Relaxed point defects in La2TiO5 (Pnma)

Each is one defect in a periodic cell, named by the atoms that it adds and removes. Nearby atoms may have rearranged, and its site needn't be the most stable one. Unless it was free, the lattice is the bulk crystal's, which may come from another functional.

One O vacancy (La24O59Ti12), relaxed in HSE06:
95
Lattice="-10.9934 0 0 0 0 -11.455 0 -11.7302 0" pbc="T T T"
O -8.495 -10.753 -11.08
O -8.511 -6.848 -11.078
O -8.511 -2.927 -11.078
La -6.995 -8.804 -10.774
La -7.003 -4.888 -10.778
La -6.995 -0.971 -10.774
O -5.572 -10.753 -10.301
O -5.587 -6.841 -10.288
O -5.587 -2.934 -10.288
O -2.588 -10.753 -10.049
Ti -2.1 -8.802 -10.009
O -2.608 -6.839 -10.046
Ti -2.103 -4.888 -10.008
O -2.608 -2.937 -10.046
Ti -2.1 -0.973 -10.009
O -0.39 -8.788 -9.567
O -0.393 -4.888 -9.556
O -0.39 -0.988 -9.567
La -9.931 -10.753 -8.986
La -9.931 -6.843 -8.98
La -9.931 -2.932 -8.98
O -8.549 -8.827 -8.79
O -8.552 -4.888 -8.833
O -8.549 -0.948 -8.79
O -3.044 -8.798 -8.376
O -3.05 -4.888 -8.373
O -3.044 -0.978 -8.376
La -4.421 -10.753 -8.212
La -4.402 -6.845 -8.226
La -4.402 -2.93 -8.226
O -5.869 -8.796 -7.668
O -5.869 -0.98 -7.668
O -5.91 -4.888 -7.642
Ti -7.57 -8.672 -7.192
Ti -7.615 -4.888 -7.186
Ti -7.57 -1.103 -7.192
O -8.174 -6.806 -7.137
O -8.174 -2.969 -7.137
O -0.09 -10.753 -6.904
O -0.106 -6.842 -6.9
O -0.106 -2.933 -6.9
La -1.507 -8.798 -6.405
La -1.511 -4.888 -6.406
La -1.507 -0.977 -6.405
O -3.013 -10.753 -6.101
O -3.016 -6.844 -6.104
O -3.016 -2.931 -6.104
O -7.973 -8.844 -5.377
O -7.973 -0.931 -5.377
O -7.972 -4.888 -5.344
La -9.493 -10.753 -5.06
La -9.51 -6.841 -5.034
La -9.51 -2.934 -5.034
O -10.902 -8.789 -4.555
O -10.9 -4.888 -4.557
O -10.902 -0.986 -4.555
Ti -3.387 -10.753 -4.266
O -2.887 -8.798 -4.307
Ti -3.39 -6.845 -4.269
O -2.887 -4.888 -4.308
Ti -3.39 -2.931 -4.269
O -2.887 -0.977 -4.307
O -5.088 -10.753 -3.786
O -5.095 -6.846 -3.807
O -5.095 -2.93 -3.807
La -6.575 -8.804 -3.246
La -6.573 -4.888 -3.249
La -6.575 -0.971 -3.246
O -7.938 -10.753 -3.085
O -7.933 -6.847 -3.094
O -7.933 -2.928 -3.094
O -2.423 -10.753 -2.645
O -2.43 -6.843 -2.642
O -2.43 -2.932 -2.642
La -1.071 -8.798 -2.479
La -1.08 -4.888 -2.479
La -1.071 -0.977 -2.479
O -10.599 -10.753 -1.888
O -10.587 -6.84 -1.925
O -10.587 -2.935 -1.925
Ti -8.888 -10.753 -1.455
Ti -8.883 -6.846 -1.459
Ti -8.883 -2.929 -1.459
O -8.384 -8.797 -1.419
O -8.378 -4.888 -1.421
O -8.384 -0.978 -1.419
O -5.41 -8.796 -1.174
O -5.404 -4.888 -1.176
O -5.41 -0.98 -1.174
La -3.994 -10.753 -0.691
La -3.998 -6.842 -0.686
La -3.998 -2.933 -0.686
O -2.493 -8.795 -0.385
O -2.485 -4.888 -0.385
O -2.493 -0.98 -0.385
